Relaxed structures: F-43m ZnS(110) on Pm-3m Rb3AuO(110)

2 cells of ZnS(110) on 1 of Rb3AuO(110), with [001] along [001]; the film is strained by +1.7% and +1.7% in the plane and −1.1% along its normal. The learned potential PET-MAD placed the film on the substrate, for up to three pairs of terminations. DFT then relaxed up to 6 Å on each side of the interface, with the rest of the substrate held and the rest of the film rigid, and the same atoms of each slab alone.

The interface (6 Au, 6 O, 18 Rb, 20 S and 20 Zn atoms), relaxed in r2SCAN+rVV10:
70
Lattice="5.4624 0 0 0 7.7249 0 0 0 56" pbc="T T F"
Rb 2.733 2.153 7.354
O 2.725 0.12 8.817
Rb 0.003 7.263 8.766
Au 5.462 3.554 9.115
Rb 2.731 5.566 10.53
Rb 2.735 1.661 11.033
Au 0 0 12.691
Rb 0 3.862 12.691
O 2.731 3.862 12.691
Rb 2.731 1.931 14.623
Rb 2.731 5.794 14.623
Rb 0 0 16.554
O 2.731 0 16.554
Au 0 3.862 16.554
Rb 2.731 1.931 18.485
Rb 2.731 5.794 18.485
Au 0 0 20.416
Rb 0 3.862 20.416
O 2.731 3.862 20.416
Rb 2.731 1.931 22.348
Rb 2.731 5.794 22.348
Rb 0 0 24.279
O 2.731 0 24.279
Au 0 3.862 24.279
Rb 2.791 5.695 26.08
Rb 2.83 1.748 26.481
Au 5.409 7.476 27.595
Rb 0.336 3.566 28.485
O 3.013 3.825 29.015
Rb 2.382 6.515 29.637
Zn 3.572 3.507 30.761
S 5.206 1.677 31.011
S 5.177 5.491 31.131
Zn 4.386 7.489 31.795
Zn 1.091 1.736 32.909
S 2.494 3.574 32.889
Zn 1.097 5.423 32.977
S 2.421 7.449 32.999
S 5.193 1.643 34.839
Zn 3.837 3.564 34.815
S 5.178 5.502 34.868
Zn 3.845 7.442 34.887
Zn 1.111 1.641 36.725
S 2.451 3.572 36.725
Zn 1.111 5.503 36.725
S 2.451 7.435 36.725
S 5.182 1.641 38.602
Zn 3.842 3.572 38.602
S 5.182 5.503 38.602
Zn 3.842 7.435 38.602
Zn 1.111 1.641 40.479
S 2.451 3.572 40.479
Zn 1.111 5.503 40.479
S 2.451 7.435 40.479
S 5.182 1.641 42.355
Zn 3.842 3.572 42.356
S 5.182 5.503 42.355
Zn 3.842 7.435 42.356
Zn 1.117 1.648 44.208
S 2.464 3.579 44.248
Zn 1.117 5.511 44.208
S 2.464 7.442 44.248
S 5.181 1.654 46.099
S 5.181 5.516 46.099
Zn 3.841 3.585 46.182
Zn 3.841 7.447 46.182
Zn 1.49 1.656 47.534
Zn 1.49 5.519 47.534
S 2.525 3.587 48.079
S 2.525 7.449 48.079

The strained slab of F-43m ZnS(110) alone (20 S and 20 Zn atoms), relaxed in r2SCAN+rVV10:
40
Lattice="5.4624 0 0 0 7.7249 0 0 0 30.24" pbc="T T F"
S 5.418 1.658 6.58
S 5.417 5.521 6.579
Zn 4.384 3.59 7.126
Zn 4.383 7.452 7.126
Zn 1.272 1.654 8.479
Zn 1.271 5.517 8.479
S 2.611 3.586 8.566
S 2.611 7.448 8.567
S 5.36 1.649 10.416
S 5.359 5.512 10.416
Zn 4.013 3.581 10.454
Zn 4.013 7.443 10.454
Zn 1.27 1.642 12.307
S 2.61 3.574 12.306
Zn 1.27 5.505 12.307
S 2.61 7.436 12.306
S 5.341 1.643 14.183
Zn 4.001 3.574 14.184
S 5.341 5.505 14.183
Zn 4.001 7.436 14.184
Zn 1.27 1.642 16.061
S 2.61 3.574 16.06
Zn 1.27 5.505 16.061
S 2.61 7.436 16.06
S 5.341 1.643 17.937
Zn 4.001 3.574 17.938
S 5.341 5.505 17.937
Zn 4.001 7.436 17.938
Zn 1.276 1.65 19.79
S 2.623 3.581 19.829
Zn 1.276 5.512 19.79
S 2.623 7.443 19.829
S 5.34 1.655 21.681
S 5.34 5.518 21.681
Zn 4 3.586 21.764
Zn 4 7.449 21.764
Zn 1.649 1.658 23.116
Zn 1.649 5.52 23.116
S 2.684 3.588 23.661
S 2.684 7.451 23.661
